Relaxed structures from a DFT study of these cases:
- Al on Ga's site with added H near the interface of amorphous HfO2 on amorphous InGaZnO4
- Al on Ga's site near the interface of amorphous HfO2 on amorphous InGaZnO4

They can include metastable forms and reference structures, such as a clean host or a free molecule. Learned potentials proposed many of the starting structures, and made any amorphous part.

A periodic cell (Ga20HHf40In20O160Zn20, charge +1), relaxed in HSE06:
261
Lattice="11 0 0 0 11 0 0 0 26.3517" pbc="T T T"
O 7.88 1.119 0.058
O 6.029 8.407 0.123
In 1.729 9.314 0.235
O 5.228 0.043 0.432
Ga 0.789 4.335 0.71
O 3.433 8.234 0.68
O 4.222 5.348 0.757
In 9.592 2.096 0.92
O 10.361 5.624 0.879
Zn 5.367 1.963 0.956
O 0.197 7.979 1.107
O 7.652 9.806 1.511
Zn 6.974 7.488 1.581
O 7.164 5.412 1.727
In 4.857 9.573 1.819
O 0.763 10.299 1.844
In 1.911 1.04 1.89
O 0.694 2.768 1.934
Zn 3.432 3.981 1.924
In 9.703 9.553 1.854
Zn 7.313 0.601 2.109
O 3.688 2.12 2.082
O 1.737 5.266 2.105
Ga 8.978 5.518 2.24
O 8.778 7.469 2.296
O 6.629 2.408 2.402
In 3.595 6.667 2.379
Ga 0.6 6.763 2.442
O 9.243 3.664 2.608
O 9.286 0.833 2.66
O 5.37 7.759 2.798
O 3.22 10.456 2.816
Zn 6.228 4.202 3.009
O 1.934 7.82 3.121
O 5.844 10.868 3.388
O 4.44 4.724 3.502
O 10.425 5.929 3.622
Ga 1.621 9.638 3.554
Zn 4.25 1.016 3.67
In 0.164 3.846 3.674
Zn 8.216 2.479 3.879
O 10.344 9.3 3.908
O 1.25 0.634 4.093
O 7.682 6.029 4.541
In 9.144 7.62 4.51
In 10.219 0.373 4.592
O 3.728 6.803 4.84
In 5.846 7.25 4.781
Ga 6.851 10.418 4.826
O 6.806 3.328 5.02
O 1.678 4.381 5.036
O 7.335 8.702 4.972
O 10.246 2.653 5.123
O 8.191 0.701 5.226
O 3.731 1.841 5.35
O 2.092 9.43 5.392
In 3.735 4.754 5.48
H 1.176 4.736 5.792
Ga 7.298 4.856 5.907
Ga 3.017 7.98 6.028
In 2.053 0.621 6.072
Zn 5.453 2.17 6.055
O 5.955 0.114 6.287
O 5.673 5.652 6.294
O 9.948 7.504 6.45
O 10.992 10.739 6.479
O 4.767 8.458 6.642
Zn 0.426 8.786 6.748
Ga 10.646 3.027 6.894
Ga 7.757 0.976 7.083
O 0.142 4.763 7.316
O 1.856 7.389 7.297
O 8.387 4.886 7.393
Ga 4.889 10.125 7.427
O 3.365 4.511 7.516
O 1.024 1.923 7.563
Ga 9.819 6.083 7.558
O 9.223 2.162 7.741
O 6.502 2.251 7.683
Zn 5.535 6.974 7.733
O 3.154 10.705 7.668
O 8.47 10.584 8.045
Zn 1.822 5.613 8.1
In 10.411 0.36 8.416
O 7.173 7.291 8.683
O 0.621 9.499 8.803
In 7.822 3.451 8.923
O 5.767 10.399 8.982
Zn 2.039 2.253 9.14
Ga 4.25 4.513 9.223
Ga 2.393 9.991 9.232
O 4.506 6.423 9.253
O 10.284 6.631 9.306
In 7.566 9.197 9.253
Zn 5.513 1.365 9.431
O 3.95 2.674 9.523
O 6.127 4.48 9.97
Ga 10.915 8.303 10.044
O 3.643 8.896 9.995
O 2.391 5.39 10.078
O 2.15 0.462 10.245
O 7.181 1.951 10.274
O 10.1 0.879 10.37
In 6.33 6.602 10.542
Ga 3.159 7.124 10.539
O 9.028 3.947 10.595
O 9.29 8.986 10.568
Ga 9.63 5.677 10.769
O 1.368 2.742 10.923
O 1.401 7.889 11.059
O 6.489 8.782 11.068
Ga 4.91 9.818 11.116
O 5.023 0.646 11.265
In 8.344 0.684 11.368
Zn 0.653 0.608 11.54
In 3.385 1.841 11.55
Ga 1.703 4.399 11.608
O 8.179 6.424 11.589
Zn 6.776 3.355 11.689
O 0.004 5.204 11.892
O 4.545 6.728 11.852
O 3.487 3.92 12.124
In 9.867 3.249 12.478
In 8.598 8.443 12.517
O 0.307 9.955 12.561
O 4.248 9.409 12.801
O 7.938 2.175 12.886
Ga 4.457 5.224 12.877
Ga 1.055 8.325 12.948
O 8.12 10.506 13.001
O 6.178 4.528 13.134
O 10.786 1.569 13.174
O 2.654 1.029 13.309
O 10.394 7.482 13.334
O 2.014 6.709 13.448
Zn 5.546 8.281 13.529
O 1.171 3.918 13.58
Zn 7.755 5.795 13.696
O 7.247 7.636 13.811
Zn 10.278 10.73 13.939
O 9.396 4.619 13.982
Hf 0.236 5.731 14.117
Zn 3.264 10.332 14.144
Hf 1.439 2.125 14.456
Hf 7.436 0.986 14.632
O 4.26 5.531 14.702
O 1.849 8.862 14.745
O 5.668 2.276 15.087
Hf 2.989 7.151 15.268
O 4.724 8.213 15.347
Hf 5.668 4.254 15.401
O 8.976 10.908 15.385
O 0.673 0.324 15.513
O 7.349 5.197 15.645
O 8.453 2.374 15.71
O 6.101 10.845 15.726
O 2.884 2.626 15.839
O 1.653 5.675 15.827
O 0.117 2.804 15.93
O 10.211 6.024 15.899
O 3.357 10.746 16.054
Hf 9.182 4.292 16.188
Hf 4.524 1.274 16.522
Hf 10.015 1.175 16.572
Hf 1.31 9.741 16.71
Hf 5.84 9.06 16.793
O 7.509 8.057 16.953
O 2.4 7.867 17.142
O 10.803 8.27 17.143
O 5.399 4.323 17.344
Hf 0.594 6.417 17.439
Hf 1.758 3.363 17.467
O 10.875 4.352 17.649
O 10.467 10.614 17.825
O 5.088 7.435 17.937
O 5.845 1.491 18.045
O 8.305 4.658 17.956
Hf 9.042 8.768 18.148
Hf 6.737 6.134 18.177
O 9.332 2.004 18.289
O 3.469 2.302 18.253
O 2.255 10.271 18.35
O 5.093 9.946 18.53
O 1.034 1.982 18.639
O 2.089 5.159 18.557
O 7.952 10.414 18.571
Hf 3.531 8.519 19.012
Hf 5.209 3.234 19.144
O 8.108 7.212 19.226
Hf 9.813 3.808 19.301
O 10.583 6.141 19.331
Hf 9.653 0.443 19.634
Hf 6.302 0.273 19.745
Hf 2.543 0.862 19.667
O 5.84 5.31 19.729
O 1.663 7.785 19.706
O 9.972 8.931 19.991
O 6.828 2.536 20.17
O 4.545 1.301 20.37
Hf 1.365 5.778 20.377
O 8.628 4.81 20.549
O 0.497 0.181 20.61
O 2.974 9.945 20.621
O 9.697 2.216 20.731
O 0.41 4.045 20.729
O 4.253 7.626 20.674
O 4.148 3.857 20.78
O 8.097 0.181 20.927
Hf 9.246 6.726 20.923
Hf 0.785 9.132 21.044
O 2.255 2.012 21.375
O 5.97 9.948 21.449
Hf 4.653 5.74 21.584
Hf 7.502 3.593 21.732
O 0.156 7.033 21.771
Hf 0.363 2.243 21.86
O 7.888 7.837 21.912
O 2.535 5.945 22
Hf 4.165 9.261 22.228
Hf 4.106 2.363 22.295
O 6.472 5.241 22.334
Hf 7.878 9.799 22.403
O 2.07 8.688 22.613
O 10.049 9.559 22.581
O 4.005 0.27 22.839
O 6.144 2.463 22.872
O 8.909 5.66 22.876
O 5.051 7.414 23.115
O 8.723 2.89 23.191
O 4.126 4.314 23.201
O 0.589 0.827 23.453
O 0.401 3.399 23.521
Hf 1.531 6.963 23.459
Hf 7.208 6.748 23.593
O 8.5 0.125 24.024
O 7.184 8.799 24.127
O 3.245 2.176 24.309
Hf 9.674 4.424 24.298
Hf 10.389 10.416 24.371
Hf 7.323 2.017 24.535
O 3.952 9.324 24.484
O 6.113 0.355 24.556
O 0.07 6.034 24.587
O 2.952 6.36 24.795
Hf 4.121 0.305 24.852
O 0.611 8.639 24.893
Hf 1.17 2.072 24.992
O 5.765 5.88 25.013
Hf 3.98 4.345 25.156
O 8.436 6.429 25.272
Hf 4.546 7.542 25.26
O 8.162 3.69 25.479
O 5.545 3.07 25.716
Hf 7.248 10.063 25.789
O 10.802 0.799 25.923
O 10.676 3.337 25.911
Hf 10.129 7.294 25.851
O 9.292 9.269 25.89
O 2.384 0.369 26.098
O 2.218 3.691 26.052
Zn 6.806 4.807 26.28

A periodic cell (Ga20HHf40In20O160Zn20, charge -1), relaxed in HSE06:
261
Lattice="11 0 0 0 11 0 0 0 26.3517" pbc="T T T"
O 7.963 1.087 0.024
O 6.087 8.414 0.089
In 1.743 9.316 0.231
O 4.362 5.761 0.354
O 5.211 0.097 0.464
O 3.466 8.294 0.634
Ga 0.841 4.309 0.683
O 10.376 5.576 0.822
In 9.649 2.07 0.941
Zn 5.237 2.036 1.047
O 0.251 7.939 1.097
O 7.689 9.813 1.485
Zn 6.984 7.463 1.578
O 7.221 5.412 1.653
In 4.867 9.575 1.805
O 0.751 10.271 1.83
In 1.917 0.998 1.939
O 0.737 2.761 1.909
O 1.844 5.336 1.918
In 9.72 9.518 1.855
Zn 7.297 0.606 2.066
In 3.666 6.608 2.148
Ga 9.022 5.503 2.202
O 8.817 7.462 2.23
O 3.667 2.098 2.274
O 6.667 2.415 2.347
Ga 0.693 6.74 2.443
O 9.286 3.65 2.606
O 9.294 0.828 2.663
Zn 2.985 3.791 2.846
O 5.374 7.77 2.77
O 3.202 10.387 2.818
Zn 6.28 4.208 2.965
O 2.029 7.79 3.095
O 4.539 4.951 3.223
O 5.878 10.829 3.378
O 10.48 5.928 3.588
Ga 1.619 9.565 3.575
Zn 4.233 0.85 3.778
In 0.13 3.82 3.755
Zn 8.212 2.457 3.863
O 10.344 9.261 3.911
O 1.217 0.534 4.103
O 7.727 5.999 4.446
O 1.998 3.962 4.513
In 9.142 7.585 4.484
In 10.192 0.344 4.598
In 5.796 7.236 4.75
Ga 6.858 10.379 4.837
O 7.334 8.653 4.914
O 6.887 3.366 4.966
O 3.692 6.716 4.991
O 8.189 0.681 5.215
O 10.237 2.625 5.187
In 3.865 4.654 5.396
O 1.98 9.301 5.444
O 3.854 1.168 5.595
Ga 7.319 4.888 5.862
In 1.974 0.5 6.117
Zn 5.175 2.554 6.11
Ga 2.973 7.906 6.137
O 5.815 5.828 6.337
O 6.12 10.931 6.415
O 9.914 7.483 6.464
O 10.929 10.727 6.52
O 4.678 8.487 6.731
Zn 0.377 8.769 6.771
Ga 10.621 3.044 6.938
Ga 7.641 0.971 7.051
O 8.335 4.9 7.421
Ga 4.791 10.198 7.418
O 0.059 4.75 7.479
O 1.808 7.437 7.475
O 0.994 1.929 7.624
H 3.012 3.674 7.56
Ga 9.752 6.087 7.597
O 9.166 2.171 7.747
O 6.405 2.265 7.671
O 3.207 4.582 7.815
Zn 5.489 7.019 7.794
O 3.041 10.651 7.776
O 8.397 10.656 8.146
Zn 1.622 5.69 8.242
In 10.332 0.397 8.439
O 7.144 7.31 8.761
In 7.767 3.439 8.89
O 0.528 9.548 8.874
O 5.623 10.405 9.061
Zn 1.937 2.152 9.254
In 7.471 9.238 9.262
Ga 2.314 9.946 9.312
Zn 5.471 1.392 9.416
O 4.472 6.428 9.353
O 10.241 6.664 9.355
O 3.872 2.658 9.561
Ga 4.154 4.537 9.556
O 6.056 4.482 10.117
Ga 10.831 8.347 10.092
O 3.588 8.895 10.088
O 2.347 5.443 10.241
O 7.152 1.956 10.256
O 2.134 0.426 10.357
O 10.072 0.948 10.415
O 8.949 3.972 10.594
In 6.311 6.627 10.593
Ga 3.126 7.165 10.644
O 9.211 9.04 10.613
Ga 9.586 5.684 10.793
O 1.353 2.741 11.02
O 1.328 7.934 11.1
O 6.455 8.809 11.117
Ga 4.891 9.879 11.097
O 5.061 0.701 11.333
In 8.284 0.669 11.344
Zn 0.606 0.624 11.589
In 3.386 1.826 11.599
O 8.157 6.442 11.645
Zn 6.749 3.362 11.699
Ga 1.683 4.399 11.713
O 10.938 5.167 11.932
O 4.544 6.765 11.956
O 3.56 3.943 12.052
In 9.793 3.244 12.459
In 8.55 8.471 12.548
O 0.23 9.969 12.588
O 4.221 9.46 12.791
O 7.896 2.179 12.877
Ga 4.474 5.221 12.923
Ga 1.008 8.35 12.978
O 8.075 10.538 13.018
O 10.754 1.612 13.218
O 6.19 4.536 13.2
O 2.638 1.047 13.353
O 1.98 6.717 13.443
O 10.356 7.489 13.368
Zn 5.495 8.27 13.471
O 1.243 3.96 13.608
Zn 7.749 5.826 13.748
O 7.208 7.662 13.847
O 9.379 4.607 14.007
Zn 10.234 10.758 13.961
Hf 0.201 5.742 14.133
Zn 3.263 10.34 14.16
Hf 1.414 2.143 14.477
Hf 7.398 0.984 14.625
O 4.227 5.499 14.74
O 1.829 8.873 14.735
O 5.639 2.269 15.088
Hf 2.969 7.155 15.257
O 4.7 8.21 15.315
Hf 5.671 4.247 15.415
O 8.934 10.899 15.397
O 0.655 0.337 15.509
O 8.418 2.374 15.704
O 7.338 5.225 15.7
O 6.071 10.84 15.714
O 1.628 5.69 15.818
O 2.862 2.62 15.862
O 0.075 2.813 15.929
O 10.188 6.026 15.917
O 3.333 10.748 16.063
Hf 9.188 4.277 16.201
Hf 4.516 1.267 16.541
Hf 9.988 1.168 16.562
Hf 1.309 9.759 16.715
Hf 5.838 9.036 16.764
O 7.517 8.056 16.924
O 2.4 7.875 17.125
O 10.806 8.273 17.122
O 5.387 4.287 17.345
Hf 0.598 6.428 17.443
Hf 1.769 3.363 17.493
O 10.89 4.351 17.651
O 10.493 10.618 17.792
O 5.102 7.416 17.902
O 5.859 1.481 18.037
O 8.312 4.612 17.959
Hf 6.756 6.11 18.146
Hf 9.043 8.762 18.126
O 9.333 1.974 18.286
O 3.478 2.287 18.266
O 2.254 10.277 18.352
O 2.111 5.163 18.542
O 5.107 9.934 18.496
O 7.965 10.409 18.541
O 1.035 2.001 18.668
Hf 3.551 8.515 19.011
Hf 5.233 3.219 19.161
O 8.138 7.191 19.19
Hf 9.844 3.752 19.294
O 10.596 6.157 19.307
Hf 9.698 0.398 19.635
Hf 6.33 0.259 19.739
Hf 2.57 0.849 19.691
O 5.848 5.3 19.689
O 1.673 7.785 19.675
O 9.993 9.026 19.939
O 6.853 2.513 20.176
O 4.574 1.28 20.365
Hf 1.385 5.782 20.365
O 8.641 4.756 20.504
O 0.553 0.175 20.6
O 4.269 7.601 20.641
O 3.025 9.935 20.601
O 9.742 2.18 20.725
O 0.422 4.052 20.715
O 4.182 3.834 20.786
O 8.124 0.173 20.904
Hf 9.263 6.651 20.901
Hf 0.801 9.134 21.029
O 2.289 2.009 21.383
O 6.011 9.919 21.417
Hf 4.677 5.729 21.588
Hf 7.546 3.563 21.748
O 0.163 7.034 21.724
O 7.949 7.822 21.848
Hf 0.396 2.245 21.873
O 2.553 5.941 21.965
Hf 4.205 9.236 22.247
Hf 4.146 2.338 22.321
O 6.518 5.222 22.265
Hf 7.926 9.769 22.369
O 10.104 9.551 22.541
O 2.094 8.699 22.578
O 4.077 0.236 22.832
O 8.95 5.595 22.812
O 6.189 2.444 22.887
O 5.105 7.397 23.062
O 8.784 2.854 23.189
O 4.158 4.29 23.198
O 0.62 0.814 23.431
Hf 1.54 6.978 23.436
O 0.441 3.395 23.514
Hf 7.264 6.728 23.551
O 8.543 0.108 23.981
O 7.262 8.778 24.083
O 3.266 2.106 24.279
Hf 9.698 4.42 24.316
Hf 10.426 10.399 24.357
Hf 7.393 1.972 24.538
O 3.995 9.284 24.475
O 6.153 0.327 24.577
O 0.106 6.021 24.559
O 2.967 6.368 24.654
Hf 4.155 0.249 24.871
O 5.917 5.867 24.864
O 0.643 8.625 24.87
Hf 1.215 2.044 24.989
Hf 3.978 4.369 25.164
O 8.526 6.388 25.191
Hf 4.606 7.433 25.293
O 8.16 3.674 25.446
O 5.501 3.109 25.79
Hf 10.177 7.267 25.847
Hf 7.305 10.029 25.775
O 10.841 0.756 25.895
O 10.695 3.294 25.893
O 9.329 9.239 25.861
O 2.23 3.694 25.964
O 2.413 0.373 26.11
Zn 6.778 4.773 26.248

A periodic cell (Ga20HHf40In20O160Zn20, charge -1), relaxed in HSE06:
261
Lattice="11 0 0 0 11 0 0 0 26.3517" pbc="T T T"
O 7.94 1.095 0.029
O 6.069 8.41 0.092
In 1.727 9.311 0.227
O 4.342 5.762 0.375
O 5.203 0.085 0.461
O 3.449 8.294 0.644
Ga 0.806 4.319 0.664
O 10.335 5.57 0.818
In 9.635 2.059 0.944
Zn 5.229 2.024 1.042
O 0.225 7.935 1.093
O 7.664 9.808 1.487
Zn 6.966 7.47 1.587
O 7.191 5.407 1.661
In 4.851 9.57 1.812
O 0.738 10.264 1.824
In 1.894 0.99 1.936
O 0.712 2.764 1.896
O 1.821 5.352 1.883
In 9.7 9.523 1.857
Zn 7.29 0.602 2.072
O 3.645 2.089 2.244
Ga 8.993 5.499 2.207
In 3.65 6.611 2.177
O 8.796 7.458 2.239
O 6.638 2.401 2.375
Ga 0.667 6.739 2.437
O 9.292 0.795 2.649
O 9.237 3.636 2.621
Zn 2.922 3.781 2.756
O 5.364 7.763 2.785
O 3.188 10.385 2.823
Zn 6.254 4.207 2.961
O 1.998 7.787 3.095
O 4.493 4.897 3.237
O 5.855 10.828 3.38
O 10.458 5.916 3.58
Ga 1.598 9.565 3.574
In 0.084 3.806 3.745
Zn 4.216 0.861 3.77
Zn 8.149 2.461 3.9
O 10.342 9.253 3.906
O 1.207 0.534 4.099
O 1.965 3.966 4.439
O 7.714 5.999 4.463
In 9.137 7.582 4.489
In 10.181 0.343 4.598
In 5.799 7.256 4.784
Ga 6.836 10.387 4.837
O 3.689 6.735 4.927
O 7.336 8.668 4.917
O 6.793 3.385 4.984
O 8.163 0.697 5.202
O 10.212 2.62 5.188
In 3.794 4.662 5.324
O 1.993 9.307 5.437
O 3.816 1.277 5.56
Ga 7.297 4.894 5.883
In 1.98 0.49 6.12
Ga 2.968 7.894 6.107
Zn 5.146 2.574 6.19
O 5.789 5.826 6.343
O 6.087 10.924 6.417
O 9.907 7.475 6.465
O 10.918 10.702 6.495
O 4.682 8.422 6.743
Zn 0.377 8.756 6.778
Ga 10.632 3.032 6.939
Ga 7.65 0.95 7.053
O 8.333 4.891 7.421
O 1.812 7.382 7.425
Ga 4.809 10.126 7.441
H 3.346 3.922 7.471
O 0.058 4.739 7.476
O 0.971 1.869 7.62
Ga 9.762 6.071 7.592
O 9.175 2.151 7.734
O 6.436 2.254 7.671
O 3.064 10.61 7.76
Zn 5.413 6.925 7.854
O 8.416 10.632 8.136
O 2.914 4.218 8.295
Zn 1.627 5.696 8.315
In 10.366 0.4 8.43
O 7.096 7.279 8.767
O 0.542 9.529 8.839
In 7.808 3.409 8.901
Zn 2.099 2.373 9.09
O 5.665 10.328 9.061
In 7.502 9.193 9.254
Ga 2.333 9.921 9.318
Zn 5.594 1.264 9.445
O 4.456 6.254 9.426
O 10.22 6.693 9.357
O 4.079 2.473 9.607
Ga 4.272 4.367 9.773
O 3.642 8.836 10.032
Ga 10.833 8.371 10.098
O 6.187 4.432 10.153
O 7.232 1.897 10.267
O 2.098 5.652 10.305
O 2.164 0.386 10.359
O 10.089 0.942 10.409
O 9.025 3.955 10.552
In 6.329 6.6 10.615
O 9.211 9.066 10.634
Ga 3.109 7.165 10.682
Ga 9.604 5.678 10.786
O 1.474 2.755 10.918
O 1.34 8.099 11.118
O 6.489 8.77 11.139
Ga 4.91 9.809 11.123
O 5.151 0.607 11.404
In 8.33 0.59 11.361
Zn 0.634 0.643 11.541
In 3.421 1.72 11.519
Ga 1.667 4.417 11.638
Zn 6.753 3.279 11.72
O 3.69 4.052 11.724
O 8.178 6.421 11.658
O 10.908 5.132 11.969
O 4.571 6.789 11.977
In 9.76 3.239 12.446
In 8.553 8.46 12.577
O 0.235 10.033 12.617
O 4.166 9.395 12.789
O 7.925 2.148 12.887
Ga 4.484 5.214 12.886
Ga 1.01 8.41 12.989
O 8.099 10.519 13.067
O 10.838 1.676 13.188
O 6.178 4.494 13.196
O 2.746 1.104 13.362
O 1.975 6.768 13.437
O 10.374 7.501 13.36
O 1.428 4.015 13.539
Zn 5.479 8.227 13.471
Zn 7.747 5.801 13.725
O 7.2 7.634 13.852
O 9.398 4.601 14.011
Zn 10.287 10.826 13.992
Hf 0.222 5.751 14.104
Zn 3.293 10.358 14.161
Hf 1.485 2.204 14.438
Hf 7.44 0.982 14.654
O 4.198 5.478 14.69
O 1.829 8.902 14.752
O 5.685 2.277 15.108
Hf 2.962 7.166 15.245
O 4.705 8.192 15.321
Hf 5.653 4.252 15.414
O 8.999 10.939 15.427
O 0.716 0.381 15.517
O 8.48 2.395 15.704
O 7.329 5.218 15.67
O 6.107 10.843 15.725
O 1.636 5.691 15.81
O 2.922 2.657 15.854
O 0.152 2.868 15.89
O 10.202 6.048 15.893
O 3.381 10.745 16.065
Hf 9.183 4.312 16.187
Hf 4.534 1.282 16.543
Hf 10.061 1.225 16.577
Hf 1.307 9.77 16.712
Hf 5.826 9.048 16.766
O 7.506 8.071 16.928
O 2.391 7.878 17.121
O 10.801 8.289 17.122
O 5.385 4.313 17.349
Hf 0.594 6.441 17.431
Hf 1.777 3.385 17.467
O 10.879 4.361 17.642
O 10.497 10.638 17.792
O 8.302 4.647 17.949
O 5.09 7.43 17.913
O 5.861 1.496 18.046
Hf 9.037 8.78 18.123
Hf 6.74 6.128 18.161
O 9.33 1.995 18.285
O 3.477 2.305 18.267
O 2.264 10.283 18.344
O 2.1 5.179 18.536
O 5.107 9.944 18.507
O 1.031 1.987 18.597
O 7.962 10.423 18.55
Hf 3.541 8.526 19.012
Hf 5.224 3.235 19.165
O 8.125 7.214 19.195
Hf 9.827 3.778 19.287
O 10.583 6.168 19.3
Hf 9.68 0.415 19.63
Hf 6.318 0.267 19.745
Hf 2.559 0.861 19.678
O 5.832 5.317 19.701
O 1.662 7.798 19.677
O 9.985 9.033 19.939
O 6.843 2.533 20.182
O 4.563 1.29 20.366
Hf 1.37 5.795 20.358
O 8.623 4.777 20.499
O 0.54 0.192 20.588
O 4.252 7.614 20.649
O 3.006 9.948 20.603
O 9.73 2.198 20.719
O 0.414 4.057 20.698
O 4.169 3.844 20.789
O 8.111 0.185 20.91
Hf 9.249 6.67 20.898
Hf 0.79 9.15 21.027
O 2.273 2.021 21.371
O 5.997 9.928 21.424
Hf 4.657 5.739 21.593
O 0.148 7.041 21.723
Hf 7.536 3.581 21.752
Hf 0.381 2.255 21.869
O 7.934 7.83 21.856
O 2.534 5.947 21.964
Hf 4.187 9.241 22.248
Hf 4.131 2.345 22.32
O 6.496 5.231 22.272
Hf 7.908 9.779 22.371
O 10.089 9.56 22.54
O 2.078 8.704 22.579
O 4.058 0.242 22.833
O 8.926 5.595 22.81
O 6.175 2.456 22.888
O 5.085 7.402 23.067
O 8.774 2.854 23.186
O 4.138 4.295 23.203
O 0.601 0.821 23.427
Hf 1.52 6.982 23.435
O 0.427 3.404 23.51
Hf 7.239 6.736 23.553
O 8.525 0.115 23.984
O 7.239 8.788 24.086
O 3.248 2.111 24.279
Hf 9.677 4.424 24.313
Hf 10.408 10.403 24.357
Hf 7.379 1.974 24.533
O 3.975 9.287 24.48
O 6.134 0.336 24.576
O 0.085 6.025 24.561
O 2.944 6.372 24.661
Hf 4.137 0.253 24.87
O 5.888 5.87 24.871
O 0.622 8.628 24.868
Hf 1.198 2.047 24.985
Hf 3.958 4.374 25.169
O 8.499 6.396 25.19
Hf 4.582 7.436 25.305
O 8.131 3.684 25.434
O 5.478 3.114 25.8
Hf 10.151 7.273 25.844
Hf 7.278 10.033 25.778
O 10.826 0.757 25.895
O 10.666 3.29 25.886
O 9.308 9.246 25.862
O 2.206 3.698 25.962
O 2.395 0.372 26.107
Zn 6.755 4.779 26.249
